Relaxed structures: Ta7Ni

In Ta7Ni, every Ta atom was replaced by Cr, Mn, Mo or W. Each began in the structure of Ta7Ni, and the atoms and the lattice relaxed within its symmetry.

Ta7Ni (Im-3m), relaxed in PBEsol (our DFT code):
{"group": "Im-3m", "cell": {"a": 6.446}, "sites": [["Ni", "2a", 0, 0, 0], ["Ta", "6b", 0, 0, 0.5], ["Ta", "8c", 0.25, 0.25, 0.25]]}

Cr7Ni (Im-3m), spin-polarized, relaxed in r2SCAN (GPAW) (doubtful):
{"group": "Im-3m", "cell": {"a": 5.91}, "sites": [["Cr", "6b", 0, 0, 0.5], ["Cr", "8c", 0.25, 0.25, 0.25], ["Ni", "2a", 0, 0, 0]]}

Mn7Ni (Im-3m), spin-polarized, unstable to distortion according to a learned potential, relaxed in r2SCAN (GPAW) (doubtful):
{"group": "Im-3m", "cell": {"a": 6.198}, "sites": [["Mn", "6b", 0, 0, 0.5], ["Mn", "8c", 0.25, 0.25, 0.25], ["Ni", "2a", 0, 0, 0]]}

Mo7Ni (Im-3m), relaxed in HSE06 (our DFT code):
{"group": "Im-3m", "cell": {"a": 6.198}, "sites": [["Mo", "6b", 0, 0, 0.5], ["Mo", "8c", 0.25, 0.25, 0.25], ["Ni", "2a", 0, 0, 0]]}

W7Ni (Im-3m), relaxed in r2SCAN (GPAW):
{"group": "Im-3m", "cell": {"a": 6.271}, "sites": [["Ni", "2a", 0, 0, 0], ["W", "6b", 0, 0, 0.5], ["W", "8c", 0.25, 0.25, 0.25]]}

W7Ni (Im-3m), relaxed in HSE06 (our DFT code):
{"group": "Im-3m", "cell": {"a": 6.253}, "sites": [["Ni", "2a", 0, 0, 0], ["W", "6b", 0, 0, 0.5], ["W", "8c", 0.25, 0.25, 0.25]]}

Mo7Ni (Im-3m), held on the lattice of Ta7Ni, spin-polarized, relaxed in PBEsol (our DFT code):
{"group": "Im-3m", "cell": {"a": 6.446}, "sites": [["Mo", "6b", 0, 0, 0.5], ["Mo", "8c", 0.25, 0.25, 0.25], ["Ni", "2a", 0, 0, 0]]}

Mo7Ni (Im-3m), held on the lattice of Ta7Ni, spin-polarized, relaxed in r2SCAN (GPAW):
{"group": "Im-3m", "cell": {"a": 6.502}, "sites": [["Mo", "6b", 0, 0, 0.5], ["Mo", "8c", 0.25, 0.25, 0.25], ["Ni", "2a", 0, 0, 0]]}
